Trigonal BaMoV2O8 from first principles

This crystal was built from BaTiV2O8 (P-3m1; itself a constructed crystal) by replacing Ti by Mo.

Method
We optimised the atoms and lattice with plane-wave r2SCAN in VASP, keeping the symmetry. For comparison we relaxed it with PBEsol (VASP) and the machine-learned potential CHGNet 0.3.0.

Computing times, on virtual CPUs of a shared Intel Xeon server
Method | k-points | One run
r2SCAN (VASP) | 5×5×3 | 7.4 min on 2 CPUs
PBEsol (VASP) | 5×5×3 | 2.9 min on 2 CPUs
r2SCAN+SOC (VASP) | 5×5×3 | 6.5 min on 8 CPUs
TASK (VASP) | 5×5×3 | 23 min on 2 CPUs
HSE06 (VASP) | 3×3×2 | 15 min on 16 CPUs
HSE12 (VASP) | 3×3×2 | 12 min on 16 CPUs
CHGNet 0.3.0 | n/a | under 1 s on 1 CPU
One run is the wall time to compute the 12-atom cell from scratch, at fixed geometry with those k-points, plus any analysis of its bands, orbitals and charges, which differs between methods.

The spins were started parallel, and another order may lie lower.

Properties
Formation energy (eV/atom): r2SCAN gives −2.676, PBEsol gives −2.512
Spin moment per atom (μB): r2SCAN gives 0.17, PBEsol gives 0.14
Volume per atom (Å³): r2SCAN gives 15.97, PBEsol gives 15.64, CHGNet 0.3.0 gives 17.01
Bulk modulus (GPa): r2SCAN gives 71, CHGNet 0.3.0 gives 44
Shear modulus (GPa): r2SCAN gives 27, CHGNet 0.3.0 gives 10
Debye temperature from elasticity (K): r2SCAN gives 347, CHGNet 0.3.0 gives 215
Highest TO phonon at Γ (cm⁻¹): PBEsol gives 924, CHGNet 0.3.0 gives 852

It has no band gap in r2SCAN. TASK in the program GPAW has no result, as it didn't converge within the allowed steps. mBJ in the program VASP has no result, as it failed a test of convergence.

Stability
At 0 K, PBEsol finds it unstable, with imaginary vibration at the zone centre (down to 286i cm⁻¹).

Structure
Trigonal, P-3m1 (No. 164), with a = 5.556 Å, c = 7.169 Å
O 2d (1/3, 2/3, 0.023), 6i (0.1618, 0.3236, 0.331)
Mo 1b (0, 0, 1/2)
V 2d (1/3, 2/3, 0.255)
Ba 1a (0, 0, 0)